Relaxed point defects in ErTaO4 (P2/c)

Each is one defect in a periodic cell, named by the atoms that it adds and removes. Nearby atoms may have rearranged, and its site needn't be the most stable one. Unless it was free, the lattice is the bulk crystal's, which may come from another functional.

One O vacancy (Er16O63Ta16), relaxed in r2SCAN:
95
Lattice="0 -10.8075 0 10.1515 5.4037 -0.0054 -1.1555 -16.2112 10.4645" pbc="T T T"
O 3.72 -7.767 0.049
O 3.722 -2.364 0.04
O 8.794 -2.367 0.043
O 8.799 3.042 0.041
O 1.199 -5.842 0.52
O 6.286 -5.832 0.501
O 1.202 -0.427 0.522
O 6.269 -0.425 0.49
Er -0.145 -9.536 1.331
Er 4.916 -9.528 1.311
Ta 2.398 -7.036 1.325
Ta 7.472 -7.03 1.304
Er 4.93 -4.126 1.302
Ta 2.402 -1.625 1.307
Ta 7.446 -1.628 1.292
Er 10.001 1.279 1.29
O 3.565 -11.222 2.12
O 3.568 -5.807 2.105
O 8.645 -5.826 2.116
O 8.628 -0.41 2.084
O 1.07 -13.144 2.579
O 6.144 -7.758 2.569
O 1.066 -7.748 2.609
O 6.131 -2.349 2.569
O 3.442 -8.392 2.674
O 8.512 -8.433 2.657
O 3.436 -3.022 2.657
O 8.502 -3.021 2.656
O 5.985 -10.36 3.118
O 5.998 -4.959 3.109
O 0.904 -4.943 3.116
O 0.846 -10.304 3.204
Ta 2.104 -14.566 3.918
Er 4.635 -12.058 3.928
Ta 7.176 -9.163 3.918
Er 4.64 -6.66 3.908
Er 9.716 -6.658 3.926
Ta 7.188 -3.771 3.92
Er 9.685 -1.237 3.87
Ta 2.104 -9.138 3.97
O 3.283 -15.772 4.715
O 8.35 -10.373 4.724
O 8.352 -4.978 4.737
O 3.268 -10.368 4.76
O 0.78 -13.865 5.204
O 5.869 -13.845 5.186
O 5.85 -8.443 5.188
O 3.145 -13.17 5.278
O 8.266 -13.191 5.282
O 3.156 -7.763 5.257
O 8.221 -7.771 5.275
O 0.596 -16.733 5.709
O 5.716 -11.249 5.739
O 5.714 -5.836 5.725
O 0.629 -11.243 5.756
Ta 1.809 -17.886 6.518
Er 4.347 -14.955 6.533
Ta 6.904 -12.456 6.533
Er 9.424 -9.558 6.535
Er 4.357 -9.55 6.547
Ta 6.888 -7.039 6.535
Er 9.423 -14.971 6.555
Ta 1.817 -12.449 6.551
O 3.021 -16.668 7.31
O 8.078 -16.654 7.349
O 8.08 -11.251 7.344
O 2.998 -11.25 7.358
O 0.461 -18.636 7.746
O 5.567 -18.578 7.801
O 0.484 -13.184 7.815
O 5.565 -13.172 7.8
O 2.857 -19.251 7.899
O 2.854 -13.858 7.896
O 7.927 -13.857 7.89
O 7.935 -8.458 7.887
O 0.355 -15.8 8.342
O 5.417 -15.78 8.342
O 0.34 -21.204 8.369
O 5.42 -10.376 8.356
Er 4.055 -17.477 9.137
Er -1.012 -22.89 9.171
Ta 1.526 -19.992 9.151
Ta 6.61 -19.986 9.157
Er -1.007 -17.484 9.157
Ta 1.518 -14.581 9.16
Ta 6.592 -14.58 9.153
Er 4.068 -12.078 9.16
O 2.709 -21.183 9.961
O 7.791 -21.187 9.963
O 2.703 -15.781 9.96
O 7.782 -15.776 9.952
O 0.196 -24.66 10.435
O 0.195 -19.239 10.403
O 5.271 -19.246 10.415
O 5.269 -13.843 10.418

One O vacancy (Er16O63Ta16, charge +1, atomic moments summing to 0.8 μB), loosely relaxed in r2SCAN:
95
Lattice="0 10.8075 0 -10.1515 5.4037 0.0054 -1.1555 5.4037 10.4645" pbc="T T T"
O -1.348 3.022 0.042
O -1.327 8.438 0.04
O -6.426 8.428 0.053
O -6.404 13.885 0.102
O -8.943 5.007 0.503
O -3.879 5.003 0.496
O -8.936 10.382 0.515
O -3.858 10.397 0.508
Ta -2.695 3.786 1.282
Er -10.268 6.688 1.332
Er -5.197 6.734 1.277
Ta -7.745 9.18 1.333
Ta -2.64 9.209 1.299
Er -10.286 12.099 1.285
Er -5.213 12.113 1.302
Ta -7.758 14.62 1.319
O -1.505 5.015 2.065
O -1.504 10.417 2.136
O -6.599 10.472 2.099
O -6.834 5.214 2.29
O -9.032 8.422 2.587
O -3.942 8.503 2.587
O -9.077 13.877 2.558
O -3.989 13.878 2.568
O -1.61 2.416 2.664
O -1.625 7.774 2.662
O -6.478 7.949 2.719
O -6.675 13.269 2.696
O -4.186 5.866 3.098
O -9.23 11.28 3.102
O -4.143 11.278 3.102
O -9.432 16.701 3.26
Ta -7.802 6.764 3.585
Er -0.447 4.215 3.806
Er -5.453 9.642 3.843
Ta -3.005 7.072 3.918
Er -0.452 9.525 3.94
Ta -2.909 12.447 3.914
Ta -8.018 12.46 3.914
Er -5.464 14.953 3.978
O -1.818 5.835 4.696
O -6.894 11.197 4.739
O -1.817 11.188 4.76
O -6.723 16.56 4.811
O -4.401 7.808 5.174
O -7.899 8.143 5.156
O -9.364 13.167 5.178
O -4.231 13.186 5.179
O -1.973 8.414 5.286
O -6.978 13.81 5.308
O -1.791 13.781 5.292
O -9.625 10.309 5.689
O -4.447 10.396 5.73
O -4.364 4.964 5.763
O -9.515 15.786 5.773
Er -0.734 6.646 6.517
Ta -3.309 9.153 6.541
Er -5.778 12.083 6.534
Ta -3.19 14.534 6.538
Er -5.793 6.584 6.6
Ta -8.403 9.243 6.605
Er -0.801 11.944 6.615
Ta -8.329 14.562 6.555
O -7.064 10.351 7.295
O -2.03 4.948 7.352
O -2.094 10.338 7.375
O -7.163 15.759 7.404
O -9.732 19.147 7.695
O -4.606 8.413 7.805
O -9.671 13.8 7.789
O -4.564 13.841 7.797
O -2.228 7.726 7.883
O -7.297 7.806 7.92
O -7.288 13.143 7.909
O -2.216 13.137 7.897
O -9.698 11.136 8.281
O -4.732 11.226 8.347
O -9.798 16.6 8.383
O -4.721 16.613 8.374
Ta -3.528 7.018 9.172
Er -6.076 9.539 9.161
Ta -8.624 12.423 9.159
Ta -3.557 12.428 9.164
Er -11.149 14.911 9.19
Er -6.069 14.93 9.181
Ta -8.614 17.826 9.155
Er -11.151 20.339 9.166
O -7.448 11.217 9.999
O -2.359 11.229 9.956
O -2.349 16.615 9.974
O -7.424 16.657 9.972
O -4.878 7.794 10.413
O -9.975 13.192 10.369
O -4.876 13.193 10.418
O -9.933 18.621 10.393

One Er vacancy (Er15O64Ta16, charge -3), loosely relaxed in r2SCAN:
95
Lattice="0 10.8075 0 -10.1515 5.4037 0.0054 -1.1555 5.4037 10.4645" pbc="T T T"
O -6.428 13.843 0.037
O -6.359 8.413 0.074
O -1.335 8.462 0.06
O -8.75 4.99 0.332
O -3.859 4.943 0.521
O -3.931 10.349 0.508
O -8.958 10.387 0.558
Ta -2.648 3.706 1.295
Er -5.208 6.661 1.29
Er -0.145 6.683 1.304
Ta -7.793 9.11 1.317
Ta -2.673 9.214 1.316
Er -5.234 12.066 1.325
Ta -7.77 14.618 1.297
O -6.512 4.945 2.107
O -1.484 4.984 2.055
O -6.583 10.346 2.095
O -1.69 10.392 2.28
O -4.081 13.816 2.543
O -6.696 7.703 2.625
O -1.642 7.75 2.63
O -4.014 8.44 2.578
O -9.108 13.866 2.553
O -1.691 2.494 2.721
O -6.731 13.145 2.667
O -8.95 8.587 2.779
O -4.135 5.826 3.123
O -4.207 11.247 3.147
O -9.277 11.284 3.14
O -9.125 16.534 3.159
Er -0.463 4.124 3.878
Ta -8.081 7.009 3.894
Ta -2.965 7.056 3.907
Er -5.531 9.528 3.904
Er -0.433 9.617 3.873
Ta -8.052 12.447 3.918
Ta -2.96 12.442 3.9
Er -5.501 14.95 3.918
O -1.78 5.841 4.71
O -6.816 5.854 4.736
O -6.881 11.232 4.74
O -1.799 11.261 4.784
O -4.3 7.763 5.187
O -1.932 8.459 5.243
O -9.374 13.184 5.19
O -4.287 13.167 5.195
O -9.361 7.705 5.254
O -6.99 8.457 5.291
O -6.998 13.847 5.272
O -1.918 13.848 5.296
O -9.522 10.352 5.714
O -4.457 10.366 5.732
O -4.43 15.779 5.733
O -9.549 15.774 5.761
Er -5.799 6.676 6.54
Ta -8.335 9.162 6.537
Ta -3.263 9.16 6.542
Er -10.868 12.076 6.517
Er -5.799 12.06 6.539
Ta -8.348 14.573 6.535
Ta -3.25 14.572 6.544
Er -0.729 12.077 6.562
O -2.048 4.965 7.318
O -7.141 10.366 7.348
O -7.169 15.779 7.346
O -2.075 10.351 7.364
O -2.239 7.703 7.821
O -4.609 8.457 7.79
O -9.68 13.847 7.783
O -4.599 13.849 7.81
O -9.667 19.267 7.835
O -7.299 7.763 7.891
O -7.312 13.167 7.884
O -2.226 13.182 7.886
O -4.718 11.233 8.341
O -9.797 11.261 8.293
O -4.782 16.661 8.343
O -9.817 16.649 8.369
Ta -3.516 7.009 9.185
Er -6.067 9.528 9.177
Ta -8.64 12.442 9.182
Ta -3.546 12.447 9.161
Er -11.136 14.932 9.2
Er -6.099 14.95 9.162
Ta -8.632 17.863 9.172
Er -11.165 20.425 9.206
O -7.391 11.247 9.933
O -2.32 11.285 9.938
O -2.47 16.536 9.92
O -7.463 16.634 9.957
O -2.647 8.586 10.3
O -4.868 13.146 10.413
O -9.908 13.301 10.357
O -9.957 18.561 10.446
O -4.901 7.702 10.454

One Ta vacancy (Er16O64Ta15, charge -5), loosely relaxed in r2SCAN:
95
Lattice="0 10.8075 0 -10.1515 5.4037 0.0054 -1.1555 5.4037 10.4645" pbc="T T T"
O -3.735 2.368 0.011
O -3.682 7.752 0.058
O -8.752 10.973 0.087
O -6.481 13.796 0.116
O -3.932 4.981 0.529
O -8.942 5.111 0.515
O -3.896 10.377 0.552
Ta -2.703 3.799 1.288
Er -5.352 6.794 1.27
Ta -2.662 9.202 1.33
Er -10.224 12.11 1.284
Er -5.292 12.109 1.338
Ta -7.757 14.689 1.311
Er -10.164 6.794 1.353
O -1.47 4.973 2.067
O -6.575 5.111 2.109
O -1.432 10.384 2.088
O -6.763 10.973 2.536
O -9.034 13.797 2.508
O -1.683 2.347 2.558
O -1.63 7.772 2.607
O -9.175 8.29 2.738
O -3.959 8.565 2.685
O -6.616 13.439 2.68
O -3.983 13.928 2.652
O -6.556 7.805 2.852
O -4.16 5.908 3.097
O -9.33 11.272 3.119
O -4.146 11.271 3.111
O -9.118 16.541 3.091
Ta -7.807 12.235 3.725
Ta -8.038 7.118 3.869
Ta -2.973 7.075 3.932
Er -10.522 9.54 3.881
Er -5.676 9.613 3.856
Ta -2.955 12.459 3.905
Er -10.502 14.881 3.868
Er -5.559 15.05 3.91
O -1.781 5.86 4.707
O -1.744 11.246 4.663
O -6.894 16.607 4.771
O -6.965 11.144 4.999
O -9.277 13.054 5.142
O -1.921 8.498 5.202
O -6.92 13.755 5.206
O -1.921 13.869 5.206
O -9.318 7.649 5.315
O -4.244 7.631 5.324
O -6.994 8.407 5.348
O -4.242 13.057 5.282
O -4.464 10.291 5.721
O -9.527 15.659 5.659
O -9.56 10.233 5.775
O -4.462 15.707 5.755
Ta -8.313 14.45 6.435
Ta -3.261 9.11 6.541
Er -10.77 12.025 6.513
Ta -3.26 14.515 6.541
Er -10.863 17.413 6.497
Er -5.901 6.622 6.575
Er -5.809 12.009 6.59
Ta -8.359 9.046 6.653
O -2.059 4.898 7.326
O -7.111 15.635 7.312
O -7.144 10.254 7.428
O -2.058 10.291 7.361
O -9.679 13.81 7.74
O -2.279 7.629 7.756
O -7.356 13.05 7.77
O -2.281 13.054 7.797
O -7.397 7.649 7.944
O -4.599 8.498 7.882
O -4.6 13.87 7.877
O -9.753 19.158 7.881
O -9.709 16.548 8.088
O -9.777 11.201 8.317
O -4.778 11.246 8.421
O -4.74 16.667 8.376
Ta -3.548 7.075 9.151
Er -6.17 9.478 9.219
Ta -8.634 12.521 9.219
Ta -3.566 12.459 9.177
Er -6.15 14.944 9.207
Er -10.996 15.019 9.23
Er -11.114 20.455 9.179
Ta -8.864 17.638 9.362
O -2.36 5.908 9.986
O -7.556 11.135 9.999
O -2.374 11.272 9.971
O -7.341 16.675 9.967
O -10.116 13.209 10.235
O -2.56 8.564 10.398
O -7.496 13.693 10.35
O -2.537 13.926 10.43
O -10.055 18.843 10.407

One Ta vacancy (Er16O64Ta15, charge -4, atomic moments summing to 0.9 μB), relaxed in r2SCAN:
95
Lattice="0 10.8075 0 -10.1515 5.4037 0.0054 -1.1555 5.4037 10.4645" pbc="T T T"
O -3.73 2.37 0.007
O -3.698 7.756 0.047
O -8.742 10.967 0.091
O -6.483 13.799 0.108
O -3.921 4.982 0.53
O -8.934 5.103 0.51
O -3.9 10.381 0.549
Ta -2.693 3.797 1.288
Er -10.177 6.773 1.347
Er -5.335 6.772 1.285
Ta -2.673 9.203 1.331
Er -10.235 12.111 1.297
Er -5.284 12.113 1.333
Ta -7.759 14.678 1.313
O -1.466 4.976 2.069
O -6.581 5.103 2.111
O -1.441 10.384 2.087
O -6.772 10.966 2.532
O -9.035 13.796 2.515
O -1.67 2.349 2.568
O -1.636 7.774 2.61
O -3.977 13.922 2.645
O -9.174 8.288 2.726
O -3.973 8.555 2.681
O -6.613 13.423 2.682
O -6.587 7.817 2.835
O -4.166 5.904 3.1
O -9.318 11.261 3.12
O -4.158 11.272 3.111
O -9.135 16.547 3.096
Ta -7.816 12.251 3.744
Ta -8.043 7.099 3.888
Ta -2.976 7.073 3.933
Er -10.532 9.55 3.891
Er -5.67 9.615 3.866
Ta -2.957 12.457 3.905
Er -10.514 14.881 3.873
Er -5.548 15.036 3.91
O -1.781 5.855 4.704
O -1.752 11.239 4.663
O -6.881 16.613 4.759
O -6.956 11.151 4.996
O -9.282 13.053 5.14
O -1.921 8.489 5.207
O -6.93 13.761 5.205
O -1.923 13.865 5.208
O -4.249 7.639 5.316
O -9.329 7.658 5.301
O -6.997 8.405 5.345
O -4.247 13.063 5.277
O -4.465 10.295 5.722
O -9.525 15.666 5.659
O -9.558 10.24 5.781
O -4.461 15.712 5.756
Ta -8.317 14.457 6.437
Ta -3.261 9.113 6.54
Er -10.783 12.028 6.507
Er -0.722 12.013 6.488
Ta -3.26 14.519 6.54
Er -5.889 6.624 6.576
Ta -8.355 9.053 6.649
Er -5.797 12.011 6.591
O -2.059 4.903 7.327
O -7.114 15.644 7.306
O -7.147 10.261 7.43
O -2.057 10.295 7.359
O -9.676 13.807 7.741
O -2.272 7.638 7.764
O -7.343 13.061 7.787
O -2.276 13.062 7.804
O -7.393 7.647 7.946
O -4.598 8.491 7.877
O -4.596 13.867 7.875
O -9.743 19.166 7.884
O -9.72 16.557 8.095
O -9.79 11.207 8.327
O -4.769 11.24 8.42
O -4.739 16.664 8.378
Ta -3.543 7.074 9.15
Er -6.156 9.478 9.216
Ta -8.631 12.498 9.196
Ta -3.564 12.458 9.177
Er -11.006 15.02 9.218
Er -6.135 14.959 9.193
Er -11.128 20.44 9.18
Ta -8.856 17.66 9.341
O -2.352 5.906 9.984
O -7.534 11.148 9.992
O -2.359 11.274 9.97
O -7.356 16.665 9.968
O -10.081 13.223 10.251
O -2.547 8.556 10.401
O -7.496 13.691 10.362
O -2.545 13.921 10.438
O -10.061 18.825 10.407

One interstitial O atom (Er16O65Ta16, charge -2), loosely relaxed in r2SCAN:
97
Lattice="0 10.8075 0 -10.1515 5.4037 0.0054 -1.1555 5.4037 10.4645" pbc="T T T"
O -1.336 3.013 0.023
O -6.405 8.441 0.015
O -1.333 8.422 0.104
O -3.868 4.944 0.523
O -8.929 10.36 0.516
O -3.869 10.368 0.511
O -8.945 15.779 0.505
Er -0.159 1.259 1.326
Ta -2.667 3.721 1.327
Er -5.205 6.653 1.292
Ta -7.734 9.151 1.298
Ta -2.677 9.167 1.329
Er -10.285 12.081 1.318
Er -5.19 12.076 1.346
Ta -7.759 14.562 1.29
O -6.58 4.992 2.06
O -1.483 4.97 2.091
O -6.56 10.365 2.106
O -1.457 10.355 2.073
O -4.033 13.834 2.538
O -1.684 2.334 2.63
O -6.719 7.765 2.639
O -9.085 8.437 2.564
O -4.012 8.454 2.606
O -6.743 13.156 2.592
O -9.096 13.865 2.577
O -1.641 7.773 2.654
O -4.138 5.845 3.092
O -9.203 11.261 3.107
O -9.208 16.64 3.117
O -4.161 11.24 3.175
Ta -2.962 7.042 3.928
Ta -8.075 7.069 3.94
Er -5.517 9.547 3.912
Er -10.553 9.572 3.882
Ta -8.032 12.48 3.936
Er -10.581 14.956 3.924
Er -5.52 15.036 3.901
Ta -3.039 12.483 4.082
O -1.661 11.242 4.582
O -6.861 5.898 4.743
O -1.718 5.895 4.683
O -6.82 11.314 4.744
O -4.64 13.397 4.94
O -1.977 14.089 5.048
O -7.152 14.01 5.126
O -4.293 7.709 5.218
O -9.406 7.763 5.213
O -7.023 8.488 5.238
O -9.41 13.139 5.217
O -1.941 8.455 5.257
O -4.502 10.24 5.747
O -9.496 10.377 5.723
O -9.557 15.785 5.76
O -4.433 15.787 5.775
O -3.121 12.359 6.181
Er -0.728 6.62 6.534
Er -0.892 12.039 6.526
Er -5.569 12.062 6.527
Ta -3.266 14.453 6.487
Ta -8.361 14.584 6.527
Er -5.775 6.632 6.554
Ta -3.257 9.11 6.556
Ta -8.316 9.185 6.553
O -2.068 4.911 7.291
O -7.104 10.365 7.344
O -2.047 10.27 7.382
O -7.153 15.764 7.355
O -4.588 8.401 7.835
O -7.281 13.144 7.818
O -9.671 13.838 7.828
O -7.278 7.733 7.858
O -2.231 7.691 7.865
O -4.586 13.823 7.86
O -9.609 19.297 7.86
O -2.081 13.278 8.104
O -9.786 11.23 8.34
O -4.682 11.209 8.399
O -4.749 16.619 8.382
O -9.83 16.653 8.355
Ta -8.597 12.444 9.116
Er -1.017 14.954 9.141
Ta -8.622 17.845 9.139
Ta -3.55 7.01 9.163
Er -6.061 9.543 9.162
Ta -3.499 12.462 9.178
Er -11.138 14.927 9.185
Er -6.078 14.942 9.151
O -7.406 11.252 9.935
O -2.335 11.223 9.972
O -2.361 16.619 9.966
O -7.432 16.651 9.969
O -4.871 7.75 10.429
O -9.926 13.154 10.423
O -9.937 18.552 10.446
O -4.852 13.158 10.454
O -7.582 19.274 10.463

One interstitial Ta atom (Er16O64Ta17, charge +5), loosely relaxed in r2SCAN:
97
Lattice="0 10.8075 0 -10.1515 5.4037 0.0054 -1.1555 5.4037 10.4645" pbc="T T T"
O -3.761 2.372 0.065
O -3.791 7.8 0.08
O -6.448 8.458 0.085
O -6.426 13.867 0.069
O -3.775 5.083 0.32
O -8.899 5.063 0.499
O -8.919 10.45 0.464
O -3.877 10.437 0.54
Ta -2.68 3.871 1.24
Er -10.235 6.706 1.298
Er -5.28 6.703 1.319
Ta -7.757 9.246 1.309
Er -10.249 12.107 1.27
Ta -7.759 14.623 1.31
Ta -2.685 9.278 1.376
Er -5.267 12.107 1.35
O -1.489 5.036 2.074
O -6.617 5.062 2.12
O -6.598 10.45 2.156
O -1.604 10.496 2.307
O -1.569 2.398 2.534
O -1.602 7.778 2.547
O -9.065 8.459 2.535
O -9.09 13.869 2.552
O -6.671 7.843 2.687
O -3.945 8.536 2.68
O -6.701 13.267 2.693
O -3.962 13.939 2.65
O -4.131 5.824 3.025
O -9.21 11.256 3.06
O -9.245 16.67 3.119
O -4.181 11.339 3.196
Ta -2.897 12.583 3.731
Ta -2.872 6.964 3.804
Ta -8.021 7.064 3.878
Er -10.542 9.593 3.875
Er -5.551 9.555 3.875
Ta -8.051 12.455 3.885
Er -10.534 14.915 3.898
Er -5.596 15.033 3.874
O -1.728 5.818 4.709
O -6.886 11.234 4.736
O -6.919 16.628 4.741
O -1.944 11.396 5.031
O -2.116 14.005 5.031
O -9.343 7.855 5.121
O -4.241 7.459 5.245
O -1.886 8.368 5.171
O -9.352 13.184 5.164
O -6.952 8.421 5.31
O -7.002 13.856 5.321
O -4.217 12.818 5.5
O -9.437 10.401 5.687
O -4.546 15.66 5.733
O -9.54 15.799 5.685
O -4.366 10.053 5.775
Ta -3.259 8.515 6.539
Ta -8.283 9.199 6.53
Ta -3.258 11.408 6.542
Er -10.752 11.99 6.511
Er -6.172 12.157 6.545
Ta -3.257 14.627 6.536
Er -10.5 17.561 6.537
Er -5.917 6.585 6.572
Ta -8.386 14.601 6.552
O -1.972 4.853 7.343
O -2.15 10.052 7.302
O -7.127 10.394 7.398
O -7.233 15.805 7.395
O -2.298 12.821 7.58
O -2.277 7.458 7.833
O -9.717 13.826 7.774
O -9.666 19.26 7.762
O -7.319 7.779 7.919
O -4.631 8.372 7.908
O -4.571 11.402 8.049
O -7.326 13.26 7.962
O -4.399 14.009 8.045
O -9.75 11.225 8.342
O -9.786 16.639 8.349
O -4.793 16.628 8.37
Er -6.139 9.508 9.189
Ta -8.648 12.469 9.205
Er -11.121 14.959 9.208
Er -6.13 14.998 9.207
Ta -8.619 17.859 9.2
Er -11.073 20.44 9.208
Ta -3.647 6.964 9.273
Ta -3.614 12.597 9.347
O -2.344 11.34 9.883
O -7.427 11.266 9.964
O -7.462 16.658 10.024
O -2.391 16.63 10.057
O -2.573 8.534 10.4
O -9.999 13.248 10.396
O -2.551 13.945 10.433
O -9.971 18.672 10.39

One interstitial Ta atom (Er16O64Ta17, charge +4, atomic moments summing to 0.8 μB), loosely relaxed in r2SCAN:
97
Lattice="0 10.8075 0 -10.1515 5.4037 0.0054 -1.1555 5.4037 10.4645" pbc="T T T"
O -3.755 2.36 0.04
O -3.77 7.827 0.036
O -1.363 8.536 0.024
O -6.448 8.458 0.071
O -6.424 13.865 0.054
O -3.833 5.027 0.399
O -8.916 5.044 0.492
O -8.923 10.437 0.467
O -3.871 10.442 0.534
Ta -2.696 3.834 1.273
Er -10.257 6.697 1.299
Er -5.248 6.706 1.288
Ta -7.752 9.238 1.307
Er -10.268 12.1 1.267
Er -5.254 12.101 1.343
Ta -7.76 14.615 1.296
Ta -2.699 9.255 1.363
O -1.502 5.023 2.079
O -6.617 5.057 2.102
O -6.589 10.437 2.154
O -1.594 10.474 2.285
O -9.066 8.458 2.534
O -1.579 2.375 2.575
O -1.608 7.769 2.578
O -9.093 13.869 2.552
O -6.67 7.83 2.673
O -3.962 8.518 2.661
O -6.705 13.256 2.679
O -3.971 13.913 2.666
O -4.141 5.829 3.032
O -9.22 11.256 3.06
O -9.246 16.667 3.117
O -4.189 11.317 3.194
Ta -2.887 6.963 3.818
Ta -2.894 12.52 3.788
Ta -8.019 7.062 3.871
Er -10.551 9.584 3.873
Er -5.533 9.55 3.895
Ta -8.054 12.452 3.878
Er -10.546 14.917 3.899
Er -5.594 15.03 3.854
O -1.752 5.806 4.722
O -6.892 11.224 4.727
O -6.915 16.629 4.736
O -1.94 11.381 5.043
O -9.351 7.849 5.114
O -2.095 14.011 5.051
O -4.259 7.527 5.219
O -1.872 8.349 5.199
O -9.345 13.178 5.166
O -6.96 8.421 5.3
O -6.99 13.845 5.312
O -4.191 12.839 5.51
O -9.464 10.399 5.692
O -4.529 15.702 5.689
O -9.525 15.788 5.68
O -4.348 10.116 5.792
Ta -3.278 8.614 6.514
Ta -8.303 9.189 6.52
Er -10.777 12.017 6.515
Er -6.165 12.125 6.546
Ta -8.369 14.596 6.548
Ta -3.241 14.682 6.51
Er -10.525 17.545 6.522
Er -5.899 6.595 6.568
Ta -3.28 11.522 6.712
O -2.15 10.106 7.319
O -1.995 4.928 7.358
O -7.165 10.389 7.395
O -7.208 15.795 7.385
O -2.177 12.972 7.644
O -2.27 7.553 7.85
O -9.708 13.832 7.774
O -9.658 19.259 7.764
O -7.318 7.767 7.903
O -4.649 8.344 7.872
O -7.325 13.246 7.949
O -4.42 13.982 7.952
O -4.68 11.351 8.143
O -9.771 11.231 8.344
O -9.783 16.63 8.343
O -4.761 16.605 8.353
Ta -3.627 6.972 9.247
Er -6.119 9.527 9.175
Ta -8.653 12.465 9.196
Er -11.134 14.941 9.209
Er -6.104 14.977 9.2
Ta -8.613 17.847 9.188
Er -11.087 20.417 9.191
Ta -3.534 12.624 9.281
O -2.344 11.315 9.877
O -7.434 11.263 9.956
O -7.45 16.649 10.013
O -2.383 16.628 10.033
O -2.561 8.508 10.437
O -9.997 13.233 10.401
O -9.966 18.648 10.389

O in place of one Er atom (Er15O65Ta16, charge +1), loosely relaxed in r2SCAN:
96
Lattice="0 10.8075 0 -10.1515 5.4037 0.0054 -1.1555 5.4037 10.4645" pbc="T T T"
O -6.391 8.413 0.062
O -1.338 8.429 0.089
O -6.349 13.782 0.077
O -3.877 4.96 0.499
O -3.899 10.359 0.477
O -8.928 10.465 0.513
O -9.035 15.882 0.779
Ta -2.655 3.727 1.288
Er -5.196 6.667 1.272
Er -0.18 6.693 1.297
Ta -7.792 9.19 1.296
Ta -2.668 9.213 1.309
Er -5.17 12.027 1.282
Ta -7.609 14.414 1.401
O -9.578 6.013 1.639
O -6.579 4.965 2.11
O -1.505 5.011 2.062
O -6.57 10.385 2.087
O -1.625 10.393 2.254
O -3.993 8.425 2.548
O -4.08 13.811 2.526
O -6.74 13.147 2.636
O -9.091 13.843 2.597
O -1.689 2.5 2.716
O -6.629 7.782 2.674
O -1.632 7.765 2.689
O -8.956 8.534 2.714
O -9.126 16.555 2.929
O -4.171 5.82 3.105
O -9.282 11.246 3.124
O -4.15 11.226 3.109
Er -0.483 4.128 3.876
Ta -2.997 7.028 3.917
Er -0.529 9.494 3.946
Er -5.47 9.579 3.879
Ta -2.952 12.453 3.897
Er -5.469 14.946 3.939
Ta -7.936 7.214 3.976
Ta -8.112 12.415 3.956
O -6.9 5.842 4.695
O -1.821 5.808 4.731
O -6.884 11.234 4.725
O -1.794 11.233 4.751
O -9.374 7.759 5.212
O -4.325 7.78 5.168
O -7.014 8.469 5.243
O -9.411 13.154 5.204
O -4.31 13.196 5.156
O -7.028 13.853 5.242
O -1.949 8.42 5.287
O -1.922 13.815 5.313
O -9.507 15.797 5.634
O -9.544 10.396 5.732
O -4.45 10.39 5.72
O -4.452 15.794 5.726
Er -0.753 6.664 6.549
Er -5.802 12.069 6.524
Er -0.747 12.076 6.536
Ta -8.349 14.596 6.507
Ta -3.266 14.572 6.53
Er -5.774 6.664 6.571
Ta -8.39 9.197 6.557
Ta -3.285 9.172 6.552
O -2.089 4.98 7.334
O -2.085 10.375 7.346
O -7.17 15.792 7.322
O -7.174 10.376 7.357
O -4.624 8.438 7.777
O -4.602 13.824 7.775
O -9.676 13.854 7.76
O -9.693 19.292 7.816
O -2.237 7.736 7.87
O -7.326 7.761 7.877
O -7.295 13.176 7.875
O -2.224 13.214 7.918
O -4.734 11.215 8.331
O -9.818 16.669 8.34
O -4.76 16.651 8.347
O -9.86 11.249 8.434
Er -6.092 14.95 9.132
Ta -8.632 17.863 9.149
Ta -3.496 6.997 9.206
Er -6.056 9.53 9.158
Ta -3.569 12.43 9.15
Ta -8.629 12.488 9.157
Er -11.162 14.943 9.174
Er -1.096 14.984 9.152
O -2.338 11.273 9.942
O -7.477 16.625 9.936
O -7.532 11.191 9.992
O -2.457 16.515 9.975
O -2.613 8.553 10.345
O -4.881 7.726 10.429
O -4.884 13.165 10.387
O -9.909 13.322 10.362
O -9.927 18.767 10.419
